Relaxed surfaces of ReAlZn5 (Immm)

Miller indices refer to the conventional cell with roughly a = 5.2 Å, b = 5.4 Å, c = 7.7 Å. A slab's termination, or an adsorbate's site, needn't be the most stable one. Unless it was free, the lattice is the bulk crystal's, which may come from another functional.

A (101) slab with Cl added as an adsorbate (Al4ClRe4Zn20), relaxed in RPBE with the first 17 atoms held:
29
Lattice="5.4573 0 0 -0.0309 9.4344 0 0 0 23.3059" pbc="T T F"
Zn 2.425 4.997 5.631
Al 1.249 7.405 6.129
Zn 4.027 7.473 6.103
Zn 1.205 0.942 7.937
Zn 2.59 3.241 7.93
Zn 3.963 0.939 7.964
Zn 3.955 5.52 8.076
Zn 1.214 5.51 8.171
Re 2.563 7.954 8.329
Zn 5.29 8.148 8.301
Re 5.322 3.24 8.403
Zn 2.497 0.133 10.403
Al 1.125 2.492 10.403
Zn 3.853 2.492 10.403
Zn 5.21 4.851 10.403
Zn 1.109 7.209 10.403
Al 3.838 7.209 10.403
Zn 5.098 1.582 12.486
Re 2.393 1.779 12.543
Re 5.073 6.464 12.472
Zn 3.656 4.18 12.572
Zn 0.999 4.161 12.806
Zn 2.321 6.47 12.822
Zn 0.979 8.765 12.852
Zn 3.737 8.774 12.88
Zn 0.876 1.846 14.695
Al 3.738 2.249 14.721
Zn 4.573 5.715 14.791
Cl 3.49 4.084 16.281

A (101) slab with OH added as an adsorbate (Al4HORe4Zn20), relaxed in RPBE with the first 17 atoms held:
30
Lattice="5.4573 0 0 -0.0309 9.4344 0 0 0 23.3059" pbc="T T F"
Zn 5.065 6.422 5.87
Zn 0.922 1.768 6.049
Al 3.74 1.762 6.069
Zn 1.039 4.148 8.022
Zn 3.733 4.147 8.032
Zn 2.371 6.434 8.034
Zn 0.998 8.785 8.021
Zn 3.75 8.788 7.982
Zn 5.125 1.649 8.321
Re 2.389 1.76 8.256
Re 5.098 6.468 8.333
Zn 2.497 0.133 10.403
Al 1.125 2.492 10.403
Zn 3.853 2.492 10.403
Zn 5.21 4.851 10.403
Zn 1.109 7.209 10.403
Al 3.838 7.209 10.403
Re 5.348 3.242 12.45
Zn 1.359 5.51 12.439
Re 2.562 7.934 12.531
Zn 5.318 8.073 12.527
Zn 3.971 5.544 12.818
Zn 1.214 0.928 12.882
Zn 3.994 0.951 12.862
Zn 2.638 3.226 12.863
Zn 0.452 4.476 14.66
Al 1.261 7.047 14.749
Zn 3.81 8.065 14.706
O 0.034 8.015 15.848
H 5.337 7.521 16.671
